Relaxed structures from a DFT study of MoCl adsorbed on Si-terminated tetragonal MoSi2(112) precovered with 12.1 O per nm²

They can include metastable forms and reference structures, such as a clean host or a free molecule. Learned potentials proposed many of the starting structures, and made any amorphous part.

A slab (ClMo25O15Si60, net moment 0.4 μB), relaxed in rev-vdW-DF2 with the first 48 atoms held:
101
Lattice="12.8556 0 0 -3.222 9.6417 0 0 0 25" pbc="T T F"
Si 3.178 3.18 6
Si 9.606 3.18 6
Si -0.039 6.394 6
Si 6.389 6.394 6
Si 3.172 9.608 6
Si 9.6 9.608 6
Si 5.609 2.397 6.673
Si 12.036 2.397 6.673
Si 2.392 5.611 6.673
Si 8.82 5.611 6.673
Si -0.825 8.825 6.673
Si 5.603 8.825 6.673
Mo 1.581 1.583 7.321
Mo 8.009 1.583 7.321
Mo 4.793 4.797 7.321
Mo 11.22 4.797 7.321
Mo 1.576 8.011 7.321
Mo 8.004 8.011 7.321
Si 3.982 0.769 7.968
Si 10.41 0.769 7.968
Si 0.765 3.983 7.968
Si 7.193 3.983 7.968
Si 3.977 7.197 7.968
Si 10.404 7.197 7.968
Si 3.196 3.199 8.641
Si 9.624 3.199 8.641
Si -0.02 6.413 8.641
Si 6.407 6.413 8.641
Si 3.191 9.627 8.641
Si 9.619 9.627 8.641
Mo 5.597 2.385 9.289
Mo 12.024 2.385 9.289
Mo 2.38 5.599 9.289
Mo 8.808 5.599 9.289
Mo -0.836 8.813 9.289
Mo 5.591 8.813 9.289
Si 1.57 1.571 9.937
Si 7.997 1.571 9.937
Si 4.781 4.785 9.937
Si 11.209 4.785 9.937
Si 1.564 7.999 9.937
Si 7.992 7.999 9.937
Si 4 0.787 10.609
Si 10.428 0.787 10.609
Si 0.784 4.001 10.609
Si 7.212 4.001 10.609
Si 3.995 7.215 10.609
Si 10.423 7.215 10.609
Mo 3.179 3.2 11.18
Mo 9.607 3.193 11.241
Mo 3.2 9.607 11.197
Mo -0.001 6.399 11.27
Mo 6.395 6.436 11.259
Mo 9.619 9.613 11.406
Si 2.416 5.554 11.853
Si 8.797 5.623 11.942
Si 5.599 2.377 12.015
Si 12.027 2.351 11.975
Si -0.793 8.792 11.962
Si 5.53 8.866 12.079
Si 8.022 1.65 12.529
Si 11.184 4.78 12.532
Si 4.821 4.869 12.533
Si 8.032 8.015 12.537
Si 1.659 8.108 12.52
Si 1.693 1.67 12.604
Mo 4.015 0.783 13.094
Mo 7.113 4.053 13.13
Mo 0.847 4.027 13.168
Mo 10.432 7.083 13.156
Mo 3.915 7.194 13.218
Mo 10.356 0.827 13.271
Si -0.121 6.238 13.813
Si 9.863 3.154 13.891
Si -3.061 9.427 14.035
O 8.71 8.054 14.199
Si 2.435 5.59 14.374
O 3.969 2.553 14.704
Si 5.275 8.642 14.689
O 8.478 3.75 14.773
O 12.255 1.006 14.886
Si -0.049 8.948 14.914
Si 5.606 3.067 14.969
Si 2.473 3.244 15.005
O 5.428 7 15.037
O 0.339 7.307 15.008
O -1.779 8.803 14.961
O 9.648 0.024 15.072
Si 5.529 0.293 15.097
Mo -1.445 4.637 15.056
Si 6.346 5.559 15.071
O 3.662 8.858 15.057
Si 0.046 2.541 15.18
Si 9.123 5.255 15.416
O 6.176 1.695 15.715
O 2.832 4.722 15.747
O 7.746 6.003 15.894
O 1.526 2.273 15.957
O 5.594 4.387 16.001
O 1.046 9.439 16.115
Cl -1.063 3.188 17.042

A slab (ClMo25O15Si60), relaxed in rev-vdW-DF2 with the first 48 atoms held:
101
Lattice="12.8556 0 0 -3.222 9.6417 0 0 0 25" pbc="T T F"
Si 3.178 3.18 6
Si 9.606 3.18 6
Si -0.039 6.394 6
Si 6.389 6.394 6
Si 3.172 9.608 6
Si 9.6 9.608 6
Si 5.609 2.397 6.673
Si 12.036 2.397 6.673
Si 2.392 5.611 6.673
Si 8.82 5.611 6.673
Si -0.825 8.825 6.673
Si 5.603 8.825 6.673
Mo 1.581 1.583 7.321
Mo 8.009 1.583 7.321
Mo 4.793 4.797 7.321
Mo 11.22 4.797 7.321
Mo 1.576 8.011 7.321
Mo 8.004 8.011 7.321
Si 3.982 0.769 7.968
Si 10.41 0.769 7.968
Si 0.765 3.983 7.968
Si 7.193 3.983 7.968
Si 3.977 7.197 7.968
Si 10.404 7.197 7.968
Si 3.196 3.199 8.641
Si 9.624 3.199 8.641
Si -0.02 6.413 8.641
Si 6.407 6.413 8.641
Si 3.191 9.627 8.641
Si 9.619 9.627 8.641
Mo 5.597 2.385 9.289
Mo 12.024 2.385 9.289
Mo 2.38 5.599 9.289
Mo 8.808 5.599 9.289
Mo -0.836 8.813 9.289
Mo 5.591 8.813 9.289
Si 1.57 1.571 9.937
Si 7.997 1.571 9.937
Si 4.781 4.785 9.937
Si 11.209 4.785 9.937
Si 1.564 7.999 9.937
Si 7.992 7.999 9.937
Si 4 0.787 10.609
Si 10.428 0.787 10.609
Si 0.784 4.001 10.609
Si 7.212 4.001 10.609
Si 3.995 7.215 10.609
Si 10.423 7.215 10.609
Mo 3.204 3.194 11.188
Mo 9.601 3.167 11.212
Mo -0.023 6.426 11.197
Mo 6.39 6.424 11.201
Mo 3.192 9.611 11.237
Mo 9.607 9.633 11.229
Si 5.589 8.794 11.918
Si 5.596 2.443 11.972
Si 11.976 2.381 12.036
Si 2.416 5.541 11.963
Si 8.798 5.614 11.992
Si -0.811 8.826 12.096
Si 1.666 1.693 12.524
Si -1.561 4.889 12.508
Si 4.905 4.882 12.529
Si 1.625 8.084 12.52
Si 8.078 8.062 12.539
Si 8.034 1.587 12.625
Mo 0.804 3.996 13.117
Mo 10.416 7.249 13.123
Mo 4.039 0.845 13.164
Mo 7.267 3.975 13.161
Mo 3.936 7.211 13.205
Mo 10.368 0.74 13.287
Si 6.199 0.478 14.168
Si 5.769 8.531 14.377
Si 2.213 5.8 14.511
Si -2.838 9.141 14.538
O 12.247 0.851 14.703
O 9.304 4.319 14.698
O 0.514 5.555 14.707
O 4.011 2.645 14.838
O 3.906 8.794 14.757
O 5.657 6.949 14.931
Si -0.197 9.175 14.936
Si 0.001 2.498 14.982
Si 5.677 3.146 14.987
Si 2.464 3.36 15.018
Si -0.824 6.587 14.999
Si 6.659 5.553 15.082
Si 9.531 5.977 15.076
Mo 8.46 1.186 15.192
Si 9.985 2.911 15.211
O 6.335 1.647 15.562
O -1.666 9.573 15.618
O 2.844 4.833 15.721
O 0.158 7.768 15.709
O 11.507 3.086 15.777
O 8.034 6.202 15.794
O 1.355 2.543 15.98
O 5.844 4.429 16.06
O -1.968 5.981 16.084
Cl 9.016 0.215 17.203

A slab (ClMo25O15Si60), relaxed in rev-vdW-DF2 with the first 48 atoms held:
101
Lattice="12.8556 0 0 -3.222 9.6417 0 0 0 25" pbc="T T F"
Si 3.178 3.18 6
Si 9.606 3.18 6
Si -0.039 6.394 6
Si 6.389 6.394 6
Si 3.172 9.608 6
Si 9.6 9.608 6
Si 5.609 2.397 6.673
Si 12.036 2.397 6.673
Si 2.392 5.611 6.673
Si 8.82 5.611 6.673
Si -0.825 8.825 6.673
Si 5.603 8.825 6.673
Mo 1.581 1.583 7.321
Mo 8.009 1.583 7.321
Mo 4.793 4.797 7.321
Mo 11.22 4.797 7.321
Mo 1.576 8.011 7.321
Mo 8.004 8.011 7.321
Si 3.982 0.769 7.968
Si 10.41 0.769 7.968
Si 0.765 3.983 7.968
Si 7.193 3.983 7.968
Si 3.977 7.197 7.968
Si 10.404 7.197 7.968
Si 3.196 3.199 8.641
Si 9.624 3.199 8.641
Si -0.02 6.413 8.641
Si 6.407 6.413 8.641
Si 3.191 9.627 8.641
Si 9.619 9.627 8.641
Mo 5.597 2.385 9.289
Mo 12.024 2.385 9.289
Mo 2.38 5.599 9.289
Mo 8.808 5.599 9.289
Mo -0.836 8.813 9.289
Mo 5.591 8.813 9.289
Si 1.57 1.571 9.937
Si 7.997 1.571 9.937
Si 4.781 4.785 9.937
Si 11.209 4.785 9.937
Si 1.564 7.999 9.937
Si 7.992 7.999 9.937
Si 4 0.787 10.609
Si 10.428 0.787 10.609
Si 0.784 4.001 10.609
Si 7.212 4.001 10.609
Si 3.995 7.215 10.609
Si 10.423 7.215 10.609
Mo 3.169 3.191 11.219
Mo -0.013 6.405 11.181
Mo 6.381 6.423 11.19
Mo 3.194 9.631 11.227
Mo 12.82 0.004 11.299
Mo 9.662 3.151 11.37
Si 8.833 5.636 11.907
Si 5.516 8.771 11.932
Si -0.775 2.387 12.004
Si 5.564 2.449 12.044
Si 2.377 5.565 11.994
Si -0.739 8.763 12.115
Si 7.896 1.713 12.539
Si 4.808 4.931 12.527
Si 8.081 7.94 12.53
Si 1.642 8.113 12.547
Si 1.699 1.577 12.585
Si -1.494 4.872 12.576
Mo 7.146 4.179 13.063
Mo 10.432 7.174 13.059
Mo 4.092 0.814 13.227
Mo 0.849 3.995 13.217
Mo 3.881 7.237 13.228
Mo 10.495 0.552 13.254
Si 9.695 9.363 13.875
Si 9.665 3.068 13.983
O 8.697 1.625 14.123
Si 5.699 8.65 14.443
O 8.759 4.316 14.629
Si 2.178 5.856 14.611
O 4.194 2.777 14.731
Si 0.809 1.984 14.82
O 0.474 5.622 14.804
O 4.103 9.045 14.835
O 5.507 7.043 14.921
Si 5.995 0.427 15.039
Si 5.833 3.237 15.001
Si 6.539 5.699 15.039
Si 9.357 5.933 14.975
Si -0.998 6.563 15.013
Si 2.712 3.454 15.089
Si 0.513 9.06 15.244
Mo 11.459 1.291 15.419
O 10.629 2.939 15.369
O 6.422 1.865 15.736
O 7.917 6.383 15.691
O 2.864 4.912 15.842
O -0.319 7.823 15.892
O 1.99 2.237 15.989
O 5.861 4.55 16.048
O 10.699 5.817 15.992
O 1.854 9.238 16.19
Cl 7.893 9.477 17.107

A slab (ClMo25O15Si60), relaxed in rev-vdW-DF2 with the first 48 atoms held:
101
Lattice="12.8556 0 0 -3.222 9.6417 0 0 0 25" pbc="T T F"
Si 3.178 3.18 6
Si 9.606 3.18 6
Si -0.039 6.394 6
Si 6.389 6.394 6
Si 3.172 9.608 6
Si 9.6 9.608 6
Si 5.609 2.397 6.673
Si 12.036 2.397 6.673
Si 2.392 5.611 6.673
Si 8.82 5.611 6.673
Si -0.825 8.825 6.673
Si 5.603 8.825 6.673
Mo 1.581 1.583 7.321
Mo 8.009 1.583 7.321
Mo 4.793 4.797 7.321
Mo 11.22 4.797 7.321
Mo 1.576 8.011 7.321
Mo 8.004 8.011 7.321
Si 3.982 0.769 7.968
Si 10.41 0.769 7.968
Si 0.765 3.983 7.968
Si 7.193 3.983 7.968
Si 3.977 7.197 7.968
Si 10.404 7.197 7.968
Si 3.196 3.199 8.641
Si 9.624 3.199 8.641
Si -0.02 6.413 8.641
Si 6.407 6.413 8.641
Si 3.191 9.627 8.641
Si 9.619 9.627 8.641
Mo 5.597 2.385 9.289
Mo 12.024 2.385 9.289
Mo 2.38 5.599 9.289
Mo 8.808 5.599 9.289
Mo -0.836 8.813 9.289
Mo 5.591 8.813 9.289
Si 1.57 1.571 9.937
Si 7.997 1.571 9.937
Si 4.781 4.785 9.937
Si 11.209 4.785 9.937
Si 1.564 7.999 9.937
Si 7.992 7.999 9.937
Si 4 0.787 10.609
Si 10.428 0.787 10.609
Si 0.784 4.001 10.609
Si 7.212 4.001 10.609
Si 3.995 7.215 10.609
Si 10.423 7.215 10.609
Mo 3.172 3.188 11.228
Mo 9.626 3.211 11.179
Mo -0.019 6.413 11.201
Mo 6.401 6.408 11.199
Mo 3.175 9.629 11.208
Mo 9.627 9.605 11.221
Si 11.969 2.457 11.944
Si 2.403 5.574 12.034
Si 8.869 5.623 11.983
Si -0.751 8.777 11.984
Si 5.552 8.8 11.976
Si 5.611 2.383 12.062
Si 8.085 1.707 12.511
Si -1.536 4.891 12.547
Si 8 8.039 12.509
Si 1.587 1.597 12.603
Si 4.884 4.922 12.558
Si 1.637 8.145 12.604
Mo 10.41 0.761 13.063
Mo 7.252 4.102 13.091
Mo 0.795 3.974 13.224
Mo 10.444 7.199 13.157
Mo 3.95 7.27 13.216
Mo 3.969 0.842 13.311
Si 12.644 0.068 13.761
Si -0.731 2.325 14.5
Si 2.279 5.851 14.622
O 4.29 2.83 14.678
O -2.524 8.713 14.716
O 4.04 9.077 14.652
O 0.578 5.556 14.761
Si 5.755 9.159 14.797
Si 2.724 3.365 14.929
O 8.991 3.695 14.882
Si 5.931 0.432 15.009
Si 5.89 3.331 15.001
Si 9.5 5.354 15.002
Si 6.66 5.846 15.015
Si -0.879 6.443 15.003
O 5.849 7.379 14.988
Mo 1.468 1.353 15.073
Si 9.715 2.102 15.098
Si 0.406 9.152 15.532
O 6.438 1.889 15.647
O 8.182 6.108 15.679
O 11.142 2.597 15.837
O 2.881 4.794 15.782
O 10.884 5.548 15.926
O -0.193 7.67 15.875
O 9.086 0.779 15.962
O 5.884 4.691 15.99
O 1.912 9.242 16.223
Cl 2.426 0.608 17.167

A slab (ClMo25O15Si60), relaxed in rev-vdW-DF2 with the first 48 atoms held:
101
Lattice="12.8556 0 0 -3.222 9.6417 0 0 0 25" pbc="T T F"
Si 3.178 3.18 6
Si 9.606 3.18 6
Si -0.039 6.394 6
Si 6.389 6.394 6
Si 3.172 9.608 6
Si 9.6 9.608 6
Si 5.609 2.397 6.673
Si 12.036 2.397 6.673
Si 2.392 5.611 6.673
Si 8.82 5.611 6.673
Si -0.825 8.825 6.673
Si 5.603 8.825 6.673
Mo 1.581 1.583 7.321
Mo 8.009 1.583 7.321
Mo 4.793 4.797 7.321
Mo 11.22 4.797 7.321
Mo 1.576 8.011 7.321
Mo 8.004 8.011 7.321
Si 3.982 0.769 7.968
Si 10.41 0.769 7.968
Si 0.765 3.983 7.968
Si 7.193 3.983 7.968
Si 3.977 7.197 7.968
Si 10.404 7.197 7.968
Si 3.196 3.199 8.641
Si 9.624 3.199 8.641
Si -0.02 6.413 8.641
Si 6.407 6.413 8.641
Si 3.191 9.627 8.641
Si 9.619 9.627 8.641
Mo 5.597 2.385 9.289
Mo 12.024 2.385 9.289
Mo 2.38 5.599 9.289
Mo 8.808 5.599 9.289
Mo -0.836 8.813 9.289
Mo 5.591 8.813 9.289
Si 1.57 1.571 9.937
Si 7.997 1.571 9.937
Si 4.781 4.785 9.937
Si 11.209 4.785 9.937
Si 1.564 7.999 9.937
Si 7.992 7.999 9.937
Si 4 0.787 10.609
Si 10.428 0.787 10.609
Si 0.784 4.001 10.609
Si 7.212 4.001 10.609
Si 3.995 7.215 10.609
Si 10.423 7.215 10.609
Mo 3.206 3.194 11.183
Mo 9.608 3.174 11.234
Mo -0.021 6.429 11.191
Mo 6.383 6.425 11.198
Mo 3.185 9.612 11.238
Mo 9.617 9.634 11.222
Si 5.599 2.439 11.973
Si 11.984 2.387 12.044
Si 2.418 5.545 11.958
Si 8.784 5.623 11.984
Si 5.597 8.794 11.954
Si -0.814 8.826 12.095
Si 1.672 1.691 12.518
Si -1.546 4.894 12.494
Si 4.899 4.884 12.531
Si 1.618 8.079 12.516
Si 8.073 8.082 12.546
Si 8.036 1.58 12.687
Mo 0.817 3.995 13.102
Mo 10.412 7.241 13.116
Mo 4.039 0.841 13.166
Mo 10.379 0.756 13.215
Mo 7.249 3.985 13.174
Mo 3.935 7.205 13.199
Si 6.214 0.439 14.145
Si 2.203 5.787 14.51
Si 5.632 8.675 14.498
Si -2.849 9.129 14.534
O 9.219 4.304 14.626
O 12.231 0.831 14.694
O 0.5 5.546 14.695
O 3.98 2.657 14.844
Si 10.027 2.857 14.787
O 3.792 8.674 14.77
Si -0.027 2.483 14.947
O 5.656 7.029 14.923
Si -0.204 9.16 14.932
Si 5.632 3.193 14.993
Si 2.431 3.361 15.032
Si -0.844 6.566 14.994
Si 6.628 5.613 15.067
Si 9.508 5.941 15.056
Mo 8.285 1.366 15.31
O 6.278 1.71 15.621
O 11.434 3.092 15.623
O -1.673 9.574 15.604
O 2.807 4.831 15.743
O 0.132 7.751 15.71
O 8.024 6.206 15.784
O 1.303 2.55 15.978
O 5.785 4.5 16.038
O 10.865 5.937 16.06
Cl 9.234 0.665 17.265

A slab (ClMo25O15Si60), relaxed in rev-vdW-DF2 with the first 48 atoms held:
101
Lattice="12.8556 0 0 -3.222 9.6417 0 0 0 25" pbc="T T F"
Si 3.178 3.18 6
Si 9.606 3.18 6
Si -0.039 6.394 6
Si 6.389 6.394 6
Si 3.172 9.608 6
Si 9.6 9.608 6
Si 5.609 2.397 6.673
Si 12.036 2.397 6.673
Si 2.392 5.611 6.673
Si 8.82 5.611 6.673
Si -0.825 8.825 6.673
Si 5.603 8.825 6.673
Mo 1.581 1.583 7.321
Mo 8.009 1.583 7.321
Mo 4.793 4.797 7.321
Mo 11.22 4.797 7.321
Mo 1.576 8.011 7.321
Mo 8.004 8.011 7.321
Si 3.982 0.769 7.968
Si 10.41 0.769 7.968
Si 0.765 3.983 7.968
Si 7.193 3.983 7.968
Si 3.977 7.197 7.968
Si 10.404 7.197 7.968
Si 3.196 3.199 8.641
Si 9.624 3.199 8.641
Si -0.02 6.413 8.641
Si 6.407 6.413 8.641
Si 3.191 9.627 8.641
Si 9.619 9.627 8.641
Mo 5.597 2.385 9.289
Mo 12.024 2.385 9.289
Mo 2.38 5.599 9.289
Mo 8.808 5.599 9.289
Mo -0.836 8.813 9.289
Mo 5.591 8.813 9.289
Si 1.57 1.571 9.937
Si 7.997 1.571 9.937
Si 4.781 4.785 9.937
Si 11.209 4.785 9.937
Si 1.564 7.999 9.937
Si 7.992 7.999 9.937
Si 4 0.787 10.609
Si 10.428 0.787 10.609
Si 0.784 4.001 10.609
Si 7.212 4.001 10.609
Si 3.995 7.215 10.609
Si 10.423 7.215 10.609
Mo 3.193 3.193 11.185
Mo 9.607 3.218 11.185
Mo -0.035 6.395 11.218
Mo 3.192 9.633 11.202
Mo 9.622 9.599 11.217
Mo 6.395 6.405 11.307
Si -0.768 2.385 11.967
Si 5.593 2.369 11.98
Si 8.903 5.538 12.028
Si 2.332 5.585 11.983
Si 5.585 8.845 11.994
Si -0.832 8.77 12.084
Si 1.674 1.677 12.527
Si 8.105 1.675 12.499
Si 4.838 4.751 12.486
Si 1.664 8.048 12.5
Si -1.554 4.888 12.592
Si 8.043 8.181 12.618
Mo 4.002 0.773 13.092
Mo 10.489 0.856 13.071
Mo 3.982 7.103 13.088
Mo 0.759 4.028 13.188
Mo 7.17 4.022 13.205
Mo 10.445 7.164 13.302
Mo 7.79 6.351 14.281
Si 11.875 2.683 14.533
O 10.173 2.337 14.626
Si 3.744 8.953 14.596
O 5.999 0.662 14.728
O 2.483 3.811 14.736
Si 2.732 5.534 14.747
Si 5.363 5.649 14.7
Si 6.643 8.744 14.816
O -2.404 9.075 14.864
Si 12.178 0.238 14.999
Si 3.397 2.374 14.978
Si 6.298 2.356 14.995
Si 8.777 3.263 15.043
O 1.033 5.833 14.959
Si -0.741 9.608 14.987
Si -0.397 6.776 15.066
O 5.13 9.105 15.492
Si 10.067 5.799 15.618
O -0.339 1.698 15.72
O 4.854 2.761 15.718
O -0.001 8.277 15.664
O 4.071 5.531 15.818
O 2.552 1.317 15.976
O 7.663 2.413 15.977
O 9.735 4.24 15.986
O 7.844 9.094 15.959
O -1.327 6.106 16.307
Cl 8.304 6.466 16.78

A slab (Mo24O15Si60), relaxed in rev-vdW-DF2 with the first 48 atoms held:
99
Lattice="12.8556 0 0 -3.222 9.6417 0 0 0 25" pbc="T T F"
Si 3.178 3.18 6
Si 9.606 3.18 6
Si -0.039 6.394 6
Si 6.389 6.394 6
Si 3.172 9.608 6
Si 9.6 9.608 6
Si 5.609 2.397 6.673
Si 12.036 2.397 6.673
Si 2.392 5.611 6.673
Si 8.82 5.611 6.673
Si -0.825 8.825 6.673
Si 5.603 8.825 6.673
Mo 1.581 1.583 7.321
Mo 8.009 1.583 7.321
Mo 4.793 4.797 7.321
Mo 11.22 4.797 7.321
Mo 1.576 8.011 7.321
Mo 8.004 8.011 7.321
Si 3.982 0.769 7.968
Si 10.41 0.769 7.968
Si 0.765 3.983 7.968
Si 7.193 3.983 7.968
Si 3.977 7.197 7.968
Si 10.404 7.197 7.968
Si 3.196 3.199 8.641
Si 9.624 3.199 8.641
Si -0.02 6.413 8.641
Si 6.407 6.413 8.641
Si 3.191 9.627 8.641
Si 9.619 9.627 8.641
Mo 5.597 2.385 9.289
Mo 12.024 2.385 9.289
Mo 2.38 5.599 9.289
Mo 8.808 5.599 9.289
Mo -0.836 8.813 9.289
Mo 5.591 8.813 9.289
Si 1.57 1.571 9.937
Si 7.997 1.571 9.937
Si 4.781 4.785 9.937
Si 11.209 4.785 9.937
Si 1.564 7.999 9.937
Si 7.992 7.999 9.937
Si 4 0.787 10.609
Si 10.428 0.787 10.609
Si 0.784 4.001 10.609
Si 7.212 4.001 10.609
Si 3.995 7.215 10.609
Si 10.423 7.215 10.609
Mo 3.186 3.189 11.174
Mo 9.624 3.213 11.198
Mo -0.032 6.393 11.214
Mo 6.398 6.41 11.229
Mo 3.194 9.631 11.197
Mo 9.617 9.623 11.199
Si -0.769 2.376 11.991
Si 5.598 2.381 12.007
Si 2.333 5.579 11.992
Si -0.812 8.799 12.05
Si 5.61 8.806 12.049
Si 8.814 5.6 12.082
Si 4.816 4.803 12.426
Si 1.684 1.669 12.524
Si 8.085 1.721 12.522
Si 1.671 8.06 12.5
Si -1.556 4.878 12.562
Si 8.132 8.107 12.585
Mo 4.022 0.769 13.099
Mo 3.987 7.112 13.101
Mo 10.459 0.864 13.158
Mo 0.767 4.007 13.204
Mo 7.097 4.026 13.179
Mo -2.354 7.218 13.229
Si 11.929 2.66 14.606
Si 5.408 5.572 14.641
O 6.03 0.679 14.724
O 10.203 2.557 14.72
O 2.499 3.779 14.718
Si 2.789 5.494 14.739
Si 3.723 8.933 14.657
O -2.406 9.052 14.825
O 1.101 5.823 14.95
Si 12.16 0.148 15.007
Si 3.401 2.34 14.998
Si 6.287 2.392 15.019
Si 8.686 3.365 15.009
Si -0.316 6.761 15.029
Si -0.736 9.582 14.983
Si 6.511 9.22 15.059
Si 10.21 5.82 15.23
O -0.024 8.249 15.707
O 5.025 9.09 15.738
O -0.401 1.591 15.788
O 4.838 2.705 15.775
O 4.117 5.44 15.79
O 9.288 4.653 15.894
O 2.519 1.29 15.975
O 7.672 2.443 15.987
O 7.844 8.872 15.983
O -1.27 5.908 16.142
